Relaxed structures: amorphous Si64Al36 oxynitride with 20% N

A learned potential made each cell by melting and quenching, and DFT then relaxed it at 0 K.

A cell of the glass, with its volume free (Al14N12O49Si23), relaxed in r2SCAN+rVV10:
98
Lattice="10.6746 0 0 0 10.6746 0 0 0 10.6746" pbc="T T T"
O 10.319 1.422 0.124
Si 6.647 7.411 0.13
O 5.096 8.067 0.13
O 4.659 1.559 0.16
Si 1.145 7.488 0.469
Si 5.788 0.419 0.585
Al 3.115 0.648 0.567
Si 2.105 4.73 0.729
N 2.684 8.111 0.786
O 8.859 9.803 0.761
O 1.097 3.465 0.923
O 6.322 3.778 0.972
O 10.468 7.706 1.257
Al 9.851 0.455 1.428
O 4.645 10.135 1.371
Si 4.126 8.522 1.492
O 6.812 1.016 1.641
N 7.29 7.546 1.68
Al 9.018 8.331 1.973
O 2.592 0.931 2.161
O 2.659 5.115 2.226
O 0.436 10.246 2.202
Si 5.983 3.931 2.521
O 4.511 3.354 2.868
O 9.023 1.062 2.953
O 6.065 5.476 2.988
Si 6.28 7.106 2.984
N 4.701 7.874 2.962
Si 1.708 0.006 3.117
Si 7.415 1.438 3.052
O 7.07 2.995 3.317
Si 3.16 4.114 3.427
O 9.253 8.998 3.518
O 2.592 9.344 3.521
O 1.925 3.137 3.766
Al 9.914 10.462 4.128
O 6.772 0.418 4.152
O 6.99 7.585 4.34
Si 3.744 8.513 4.281
N 0.868 0.668 4.454
N 3.71 4.845 4.872
Si 1.551 2.129 5.023
O 3.095 7.426 5.323
O 4.609 9.487 5.253
O 10.368 5.937 5.474
Si 7.411 0.433 5.628
O 2.984 1.816 5.715
O 6.885 5.394 5.675
O 8.898 10.373 5.691
O 7.818 1.971 5.84
Al 5.332 4.712 5.764
Si 7.111 6.965 5.83
O 0.608 3.041 5.996
Si 3.212 5.976 6.027
Al 0.479 4.677 6.375
O 5.667 3.144 6.489
Si 9.967 6.919 6.674
N 8.443 7.543 6.667
O 5.887 7.635 6.663
Si 5.216 9.084 6.711
Al 3.978 2.444 6.932
N 6.638 10.199 6.904
O 1.88 5.675 6.965
O 0.251 8.22 7.027
Si 7.302 2.898 7.063
O 4.476 5.642 7.059
Al 8.445 9.31 7.09
O 8.435 3.997 7.334
O 10.363 5.766 7.988
N 4.094 9.106 7.961
O 1.522 10.339 7.998
O 3.286 3.587 8.08
N 4.249 1.149 8.207
O 7.1 1.963 8.333
Si 0.334 9.25 8.339
Al 6.052 0.598 8.409
Si 3.165 10.482 8.362
N 9.374 9.76 8.64
Al 9.394 4.306 8.763
Al 4.101 5.063 8.782
Al 1.422 6.303 8.781
O 3.22 6.621 8.992
O 0.152 3.364 9.084
O 5.496 3.9 9.18
O 0.94 8.103 9.418
Al 3.839 2.667 9.582
Al 3.618 8.237 9.64
O 7.679 8.097 9.769
Si 8.201 9.658 9.927
O 8.215 4.394 9.992
O 3.099 10.071 9.966
N 6.679 10.501 9.952
O 2.223 1.802 10.079
Si 6.642 4.434 10.222
O 6.182 5.999 10.197
Si 0.723 2.513 10.34
O 3.398 4.272 10.461
N 1.225 5.894 10.571

A cell of the glass, with its volume free (Al14N12O49Si23), relaxed in r2SCAN+rVV10:
98
Lattice="10.3679 0 0 0 10.3679 0 0 0 10.3679" pbc="T T T"
Si 8.07 5.846 0.165
O 0.808 0.274 0.259
Al 7.13 1.28 0.401
Al 6.036 3.71 0.44
Al 10.222 7.897 0.548
O 1.568 8.102 0.525
O 2.38 5.202 0.64
O 3.341 10.048 0.72
O 8.08 4.239 0.758
O 9.438 6.394 0.814
O 6.777 6.558 0.892
O 8.919 1.543 1.065
O 0.963 2.976 1.147
Si 10.094 0.416 1.441
O 4.663 4.411 1.433
N 6.119 2.208 1.647
Al 9.317 3.291 1.702
N 9.7 9.166 1.905
Si 3.276 5.53 1.953
Si 3.448 0.134 2.246
Si 6.123 6.948 2.322
N 4.372 6.963 2.26
O 3.133 1.725 2.449
Al 4.405 3.081 2.636
O 0.496 0.972 2.829
N 1.989 6.615 2.763
Al 1.51 2.673 2.88
N 6.957 8.425 2.868
O 2.385 9.422 2.997
O 4.806 10.046 2.961
O 2.935 4.24 3.117
Si 8.683 8.487 3.107
O 8.161 2.936 3.194
O 0.02 3.761 3.152
Si 3.129 7.799 3.163
Si 6.69 2.199 3.262
O 6.682 5.856 3.437
N 9.257 6.876 3.499
O 7.115 0.656 3.608
Si 0.611 6.634 3.723
Si 6.201 9.712 3.716
Al 0.654 9.738 3.821
N 5.415 2.892 4.105
Si 7.97 6.144 4.405
O 9.112 9.472 4.376
Al 9.23 3.503 4.452
O 3.718 8.022 4.631
O 0.902 8.05 4.579
O 1.919 2.701 4.68
Al 2.405 4.415 5.037
O 0.998 5.63 5.019
O 8.578 4.898 5.161
O 6.062 9.332 5.285
O 0.724 0.139 5.428
O 4.011 4.987 5.59
O 7.494 7.147 5.592
O 9.872 2.54 5.817
Al 5.641 3.283 5.842
Al 1.154 1.771 5.938
O 7.255 2.521 5.89
Al 9.566 9.822 6.094
Al 0.827 7.12 6.227
Si 3.612 8.21 6.234
Si 6.466 8.141 6.316
O 3.528 9.791 6.571
Si 8.515 2.269 6.846
O 6.234 4.917 6.845
O 2.394 7.384 6.82
N 5.026 7.386 6.808
O 9.789 8.198 6.778
Si 4.72 5.716 6.895
O 1.764 3.959 6.991
N 8.787 0.626 7.278
N 4.492 2.799 7.265
O 1.899 1.382 7.423
O 0.047 6.117 7.51
O 6.193 0.673 7.566
O 7.325 8.733 7.573
N 8.638 3.649 7.841
Al 0.044 4.384 7.84
Si 2.868 0.187 7.851
Si 3.183 3.713 7.932
O 3.801 5.234 8.132
Si 7.495 10.264 8.147
Si 7.373 4.787 8.151
Si 9.356 7.271 8.16
Si 5.186 1.674 8.323
O 2.12 9.44 8.731
N 8.147 6.201 8.774
O 4.005 0.732 8.861
O 9.715 8.304 9.306
O 2.759 3.191 9.415
O 6.336 4.688 9.391
O 0.394 4.331 9.492
O 6.095 2.235 9.578
O 7.507 10.298 9.759
Si 1.983 9.519 10.323
Si 1.644 3.928 10.365

A cell of the glass, with its volume free (Al13N13O50Si25), relaxed in r2SCAN+rVV10:
101
Lattice="10.9971 0 0 0 10.9971 0 0 0 10.9971" pbc="T T T"
O 1.769 0.942 0.196
O 9.268 5.584 0.154
N 9.836 8.344 0.171
O 7.754 1.017 0.313
O 4.115 2.545 0.332
N 6.728 3.953 0.412
O 3.683 5.354 0.393
N 0.737 5.869 0.455
Al 4.832 4.13 0.639
Si 2.524 2.209 0.737
O 1.617 3.498 0.793
O 1.049 9.634 0.845
Al 8.17 8.264 0.932
Al 2.467 8.553 0.856
O 6.915 9.536 1.106
Al 0.162 4.33 1.183
O 9.994 2.121 1.291
O 3.472 9.95 1.362
Si 7.322 0.088 1.6
Al 1.964 -0.001 1.73
Al 5.132 9.816 1.94
Al 4.705 1.843 2.086
N 5.813 0.487 2.218
O 2.991 1.561 2.239
Si 6.973 3.832 2.155
N 2.397 7.539 2.319
N 5.233 3.627 2.525
O 7.462 5.361 2.451
N 8.757 10.968 2.538
O 8.513 7.817 2.63
Si 9.265 1.624 2.739
O 10.572 4.551 2.739
O 7.956 2.687 2.77
O 5.037 8.439 2.941
O 0.094 8.75 3.242
O 1.102 0.148 3.262
Si 3.751 7.56 3.344
Al 9.482 9.346 3.303
O 4.298 6.026 3.392
Si 8.031 6.476 3.507
Si 1.339 7.825 3.629
Si 4.281 4.482 3.752
O 2.765 3.877 3.931
O 10.204 1.736 4.033
Si 10.671 5.252 4.177
O 9.15 5.806 4.42
O 6.816 6.946 4.394
N 0.743 6.518 4.534
Si 0.526 0.875 4.563
N 2.768 8.23 4.675
O 9.072 9.279 4.957
O 5.066 4.289 5.148
O 1.579 1.913 5.247
Si 1.749 3.53 5.219
O 0.237 4.087 5.167
O 0.019 10.848 5.765
Si 6.361 7.26 5.883
O 4.751 7.148 5.958
Si 3.436 8.05 6.214
Si 9.879 9.776 6.231
Al 0.656 6.898 6.295
O 6.826 8.749 6.256
Si 4.315 3.816 6.507
N 2.615 4.206 6.538
O 4.696 2.276 6.601
O 6.478 0.398 6.732
O 6.877 6.029 6.815
O 10.619 8.422 6.95
O 10.277 6.031 6.96
O 3.904 9.377 7.017
N 2.349 7.113 7.347
Si 7.141 10.002 7.256
O 8.767 10.248 7.33
Si 5.543 1.385 7.642
N 4.588 4.831 7.844
Si 2.9 5.384 7.789
Si 9.812 7.198 7.96
Si 6.048 5.621 8.157
O 4.435 0.526 8.443
O 8.37 7.63 8.453
Si 4.578 9.915 8.464
O 6.38 2.285 8.653
N 6.278 9.613 8.694
O 5.571 6.927 8.936
Al 2.156 8.371 8.961
O 7.193 4.859 9.123
O 2.214 5.146 9.225
O 10.768 6.865 9.222
Al 6.863 8.012 9.299
O 0.728 9.32 9.294
O 3.552 9.294 9.504
Al 7.372 3.102 9.741
O 9.047 2.591 9.863
O 10.089 0.048 10.536
O 2.444 7.434 10.459
Si 10.898 9.627 10.648
Si 2.266 5.803 10.735
Al 7.576 5.526 10.791
Si 10.424 6.724 10.809
Si 9.32 1.409 10.914
O 7.163 7.233 10.927
